Relaxed surfaces of TiV2O4 (Fd-3m)

Miller indices refer to the conventional cell with roughly a = 8.6 Å. A slab's termination, or an adsorbate's site, needn't be the most stable one. Unless it was free, the lattice is the bulk crystal's, which may come from another functional.

A (100) slab with V2O2 beyond the crystal's formula (O22Ti5V12), relaxed in r2SCAN+rVV10:
39
Lattice="5.9558 0 0 0 5.9558 0 0 0 25.37" pbc="T T F"
O 4.45 1.562 7.443
O 1.558 1.756 7.431
O 4.533 4.347 7.414
V 3.042 3.071 7.537
V 0.081 2.81 7.575
Ti 4.44 5.924 8.368
V 1.494 4.452 9.431
O 2.967 0.014 9.517
V 1.445 1.476 9.478
O 5.939 5.913 9.487
O 0.01 2.996 9.562
O 2.935 2.97 9.551
Ti 4.446 2.975 10.62
V 0.003 0.034 11.593
O 1.507 1.477 11.6
O 1.477 4.477 11.586
V 2.974 5.911 11.608
O 4.44 1.464 11.67
O 4.488 4.477 11.68
Ti 1.485 2.982 12.685
O 3.003 0.027 13.7
O 5.946 5.934 13.69
V 4.512 1.493 13.762
O 2.99 2.96 13.77
O 5.945 2.99 13.784
V 4.433 4.464 13.777
Ti 1.492 0.021 14.75
O 1.497 1.532 15.819
O 1.471 4.457 15.808
O 4.453 1.5 15.852
V 0.015 2.973 15.939
V 2.99 3.022 15.892
O 4.509 4.484 15.883
Ti 4.498 0.027 17.002
V 1.396 1.425 17.833
V 1.657 4.386 17.795
O 2.905 0.017 17.927
O 2.711 2.909 17.939
O 0.12 5.889 17.956

A (100) slab with O2 beyond the crystal's formula (O42Ti10V20), relaxed in r2SCAN+rVV10:
72
Lattice="8.4228 0 0 0 8.4228 0 0 0 25.37" pbc="T T F"
O 2.061 0.155 7.323
O 4.256 2.02 7.324
O 6.427 4.197 7.344
O 8.314 6.398 7.345
O 7.369 1.086 7.556
V 6.019 2.426 7.576
V 0.298 8.17 7.576
Ti 3.159 1.087 8.393
Ti 7.37 5.298 8.397
V 6.394 0.138 9.451
V 8.346 2.037 9.45
O 2.065 2.18 9.462
O 6.275 2.2 9.541
O 0.021 4.177 9.458
O 6.296 6.419 9.457
O 0.043 8.397 9.541
O 4.253 8.417 9.461
V 2.113 4.289 9.569
O 4.162 4.278 9.608
O 2.156 6.319 9.607
V 4.204 6.307 9.568
Ti 5.205 3.253 10.644
Ti 1.112 7.344 10.644
O 6.336 0.027 11.562
V 4.254 0.074 11.597
V 2.063 2.099 11.598
O 8.404 2.146 11.561
O 2.104 4.209 11.614
V 0.023 4.258 11.58
V 6.294 6.338 11.58
O 4.213 6.387 11.613
O 2.16 0.024 11.685
O 4.156 2.149 11.684
O 6.345 4.26 11.69
O 8.394 6.336 11.69
Ti 7.37 1.087 12.685
Ti 3.159 5.298 12.685
O 4.157 0.024 13.685
O 2.161 2.149 13.686
O 8.395 4.26 13.68
O 6.345 6.336 13.68
O 8.404 0.027 13.808
V 2.063 0.074 13.773
V 4.255 2.099 13.772
O 6.336 2.146 13.809
O 4.213 4.209 13.756
V 6.294 4.258 13.79
V 0.023 6.338 13.79
O 2.104 6.387 13.757
Ti 1.112 3.253 14.726
Ti 5.205 7.344 14.726
O 0.042 2.2 15.829
O 2.155 4.278 15.762
V 4.204 4.289 15.801
V 2.113 6.307 15.802
O 4.161 6.319 15.762
O 6.274 8.397 15.829
V 8.345 0.138 15.919
V 6.394 2.037 15.92
O 4.252 2.18 15.908
O 6.296 4.177 15.912
O 0.021 6.419 15.913
O 2.064 8.417 15.909
Ti 3.159 1.087 16.977
Ti 7.37 5.298 16.973
O 7.371 1.086 17.814
V 0.298 2.426 17.794
V 6.019 8.17 17.794
O 4.257 0.155 18.047
O 2.061 2.02 18.046
O 8.312 4.197 18.026
O 6.426 6.398 18.025

A (100) slab with V4O6 beyond the crystal's formula (O38Ti8V20), relaxed in r2SCAN+rVV10:
66
Lattice="5.9558 0 0 0 11.9116 0 0 0 23.2459" pbc="T T F"
O 2.963 3.058 7.443
O 0.044 9.262 7.372
O 3.009 11.764 7.402
V 4.497 4.446 7.515
V 1.434 4.451 7.515
O 5.896 5.74 7.546
O 2.967 5.829 7.451
O 2.983 9.01 7.462
O 0.028 3.158 7.553
V 4.488 10.329 7.565
V 1.473 10.5 7.657
Ti 2.917 1.452 8.337
Ti 2.995 7.425 8.367
V 5.955 0.027 9.41
V 0.01 8.967 9.412
O 4.401 1.439 9.498
O 1.468 1.514 9.535
V 5.884 2.912 9.503
O 1.427 4.444 9.541
O 4.508 4.48 9.537
V 0.05 6.007 9.496
O 1.517 7.496 9.504
O 4.499 7.469 9.502
O 4.493 10.443 9.568
O 1.453 10.451 9.613
Ti 2.969 4.461 10.568
Ti 2.995 10.426 10.657
O 0.009 8.909 11.525
O 5.938 0.03 11.557
V 1.489 1.471 11.623
V 4.467 1.526 11.623
O 0.015 2.967 11.6
O 2.963 2.967 11.646
O 2.998 5.966 11.638
O 5.936 5.966 11.608
V 1.489 7.406 11.623
V 4.467 7.47 11.623
O 2.995 0.03 11.689
O 2.968 8.909 11.721
Ti 5.939 10.426 12.589
Ti 0.009 4.461 12.677
O 1.525 10.451 13.633
O 4.533 1.439 13.748
O 1.51 1.514 13.71
V 3.049 2.912 13.743
O 1.551 4.444 13.705
O 4.426 4.48 13.709
O 1.461 7.496 13.742
O 4.435 7.469 13.744
O 4.441 10.443 13.678
V 2.979 0.027 13.836
V 2.928 6.007 13.75
V 2.968 8.967 13.834
Ti 0.061 1.452 14.909
Ti 5.938 7.425 14.879
V 1.505 10.5 15.589
O 2.95 3.158 15.693
V 4.436 4.446 15.731
V 1.544 4.451 15.731
O 3.038 5.74 15.7
V 4.445 10.329 15.681
O 0.015 3.058 15.803
O 0.011 5.829 15.795
O 5.951 9.01 15.784
O 5.925 11.764 15.844
O 2.934 9.262 15.874

A (100) slab with V2O4 beyond the crystal's formula (O52Ti12V26, net moment 6 μB), relaxed in r2SCAN+rVV10:
90
Lattice="5.9558 0 0 0 11.9116 0 0 0 27.4941" pbc="T T F"
O 5.733 9.199 7.239
O 0.146 5.707 7.265
O 5.922 0.194 7.412
O 5.93 2.797 7.416
O 2.989 0.192 7.545
V 1.515 1.481 7.515
V 4.38 1.51 7.513
O 2.903 2.797 7.547
V 5.927 7.461 7.974
Ti 0.035 4.353 8.375
Ti 5.862 10.543 8.36
O 1.436 7.424 9.399
O 4.466 7.465 9.405
O 1.49 1.524 9.542
O 4.407 1.455 9.54
V 3.028 3.013 9.52
O 1.533 4.467 9.524
O 4.462 4.534 9.484
V 2.954 5.984 9.493
V 2.95 8.905 9.474
O 1.439 10.352 9.467
O 4.362 10.424 9.508
V 2.869 11.878 9.514
Ti 5.926 1.49 10.596
Ti 5.933 7.446 10.608
O 2.906 8.918 11.542
O 2.939 2.989 11.63
V 4.447 4.421 11.6
V 1.481 4.51 11.614
O 2.995 5.964 11.557
V 4.412 10.382 11.6
V 1.451 10.463 11.585
O 2.953 11.902 11.625
O 0.012 2.996 11.662
O 5.907 5.93 11.663
O 5.939 8.959 11.66
O 5.887 11.892 11.656
Ti 2.942 1.489 12.71
Ti 2.955 7.445 12.675
V 0.007 0 13.747
O 1.462 4.452 13.729
O 4.441 4.493 13.718
V 0.015 5.956 13.747
V 5.885 8.927 13.743
O 1.444 10.395 13.697
O 4.446 10.438 13.706
O 1.444 1.517 13.797
O 4.446 1.474 13.788
V 5.885 2.984 13.751
O 4.441 7.419 13.776
O 1.462 7.46 13.765
Ti 2.955 4.467 14.819
Ti 2.942 10.423 14.784
O 5.887 0.02 15.838
O 5.939 2.953 15.834
O 5.907 5.982 15.831
O 0.012 8.915 15.832
O 2.953 0.01 15.869
V 1.451 1.449 15.909
V 4.412 1.53 15.894
O 2.995 5.948 15.937
V 1.481 7.401 15.88
V 4.447 7.491 15.894
O 2.939 8.923 15.864
O 2.906 2.994 15.952
Ti 5.933 4.466 16.886
Ti 5.926 10.422 16.898
V 2.869 0.034 17.98
O 4.362 1.488 17.986
O 1.439 1.56 18.027
V 2.95 3.007 18.02
V 2.954 5.927 18.001
O 1.533 7.445 17.97
O 4.462 7.378 18.01
V 3.028 8.898 17.974
O 1.49 10.388 17.953
O 4.407 10.457 17.954
O 4.466 4.446 18.089
O 1.436 4.487 18.095
Ti 5.862 1.369 19.134
Ti 0.035 7.559 19.119
V 5.927 4.45 19.521
O 2.903 9.115 19.947
O 2.989 11.719 19.949
V 1.515 10.431 19.979
V 4.38 10.402 19.981
O 5.93 9.115 20.078
O 5.922 11.718 20.082
O 0.146 6.205 20.229
O 5.733 2.712 20.255

A (100) slab with V2O4 beyond the crystal's formula (O20Ti4V10), relaxed in r2SCAN+rVV10:
34
Lattice="5.9558 0 0 0 5.9558 0 0 0 23.2459" pbc="T T F"
O 5.845 0.005 7.43
O 3.087 5.951 7.429
V 4.469 1.531 7.511
O 3.179 2.932 7.549
O 5.755 3.025 7.55
V 4.462 4.424 7.511
Ti 1.488 0 8.344
O 1.521 1.462 9.509
O 4.461 1.538 9.537
V 0.057 2.936 9.499
V 2.921 3.02 9.5
O 4.472 4.418 9.537
O 1.457 4.494 9.509
Ti 4.467 0 10.57
O 2.964 0.019 11.641
V 1.456 1.489 11.623
O 0.013 2.997 11.605
O 2.964 2.959 11.605
V 1.521 4.467 11.623
O 0.013 5.937 11.641
Ti 4.467 2.978 12.676
V 0.057 0.041 13.747
O 4.461 1.439 13.709
O 1.521 1.516 13.737
O 1.457 4.439 13.737
O 4.472 4.516 13.709
V 2.921 5.914 13.746
Ti 1.488 2.978 14.902
O 3.179 0.046 15.697
V 4.469 1.447 15.735
V 4.462 4.509 15.735
O 5.755 5.909 15.696
O 3.087 2.983 15.817
O 5.845 2.973 15.816
